Relaxed crystal structures

Rb3Hg2Cl7 (I4/mmm), relaxed in r2SCAN+rVV10:
{"group": "I4/mmm", "cell": {"a": 5.272, "c": 26.196}, "sites": [["Rb", "2a", 0, 0, 0], ["Rb", "4e", 0, 0, 0.1774], ["Hg", "4e", 0, 0, 0.3985], ["Cl", "2b", 0, 0, 0.5], ["Cl", "8g", 0, 0.5, 0.0947], ["Cl", "4e", 0, 0, 0.3003]]}

Rb3Cd2Cl7 (I4/mmm), relaxed in r2SCAN+rVV10:
{"group": "I4/mmm", "cell": {"a": 5.179, "c": 26.258}, "sites": [["Rb", "2a", 0, 0, 0], ["Rb", "4e", 0, 0, 0.1799], ["Cd", "4e", 0, 0, 0.3998], ["Cl", "2b", 0, 0, 0.5], ["Cl", "8g", 0, 0.5, 0.0949], ["Cl", "4e", 0, 0, 0.3024]]}

Sr3In2O5Br2 (I4/mmm), relaxed in r2SCAN+rVV10:
{"group": "I4/mmm", "cell": {"a": 4.171, "c": 25.041}, "sites": [["Sr", "2a", 0, 0, 0], ["Sr", "4e", 0, 0, 0.1529], ["In", "4e", 0, 0, 0.4178], ["O", "2b", 0, 0, 0.5], ["O", "8g", 0, 0.5, 0.093], ["Br", "4e", 0, 0, 0.2952]]}

Ba3In2O5I2 (I4/mmm), relaxed in r2SCAN+rVV10:
{"group": "I4/mmm", "cell": {"a": 4.286, "c": 28.289}, "sites": [["Ba", "2a", 0, 0, 0], ["Ba", "4e", 0, 0, 0.1396], ["In", "4e", 0, 0, 0.4273], ["O", "2b", 0, 0, 0.5], ["O", "8g", 0, 0.5, 0.0811], ["I", "4e", 0, 0, 0.3009]]}

Ra3In2O5I2 (I4/mmm), relaxed in r2SCAN+rVV10:
{"group": "I4/mmm", "cell": {"a": 4.331, "c": 28.98}, "sites": [["Ra", "2a", 0, 0, 0], ["Ra", "4e", 0, 0, 0.1405], ["In", "4e", 0, 0, 0.4289], ["O", "2b", 0, 0, 0.5], ["O", "8g", 0, 0.5, 0.0799], ["I", "4e", 0, 0, 0.299]]}

Ba3Ga2O5Br2 (I4/mmm), relaxed in r2SCAN+rVV10:
{"group": "I4/mmm", "cell": {"a": 4.008, "c": 26.809}, "sites": [["Ba", "2a", 0, 0, 0], ["Ba", "4e", 0, 0, 0.1473], ["Ga", "4e", 0, 0, 0.4305], ["O", "2b", 0, 0, 0.5], ["O", "8g", 0, 0.5, 0.0806], ["Br", "4e", 0, 0, 0.2966]]}

Ra3Ga2O5Br2 (I4/mmm), relaxed in r2SCAN+rVV10:
{"group": "I4/mmm", "cell": {"a": 4.067, "c": 27.566}, "sites": [["Ra", "2a", 0, 0, 0], ["Ra", "4e", 0, 0, 0.1479], ["Ga", "4e", 0, 0, 0.4321], ["O", "2b", 0, 0, 0.5], ["O", "8g", 0, 0.5, 0.0794], ["Br", "4e", 0, 0, 0.2946]]}

Sr3Ga2O5I2 (I4/mmm), relaxed in r2SCAN+rVV10:
{"group": "I4/mmm", "cell": {"a": 3.93, "c": 28.287}, "sites": [["Sr", "2a", 0, 0, 0], ["Sr", "4e", 0, 0, 0.1309], ["Ga", "4e", 0, 0, 0.4346], ["O", "2b", 0, 0, 0.5], ["O", "8g", 0, 0.5, 0.0749], ["I", "4e", 0, 0, 0.3066]]}
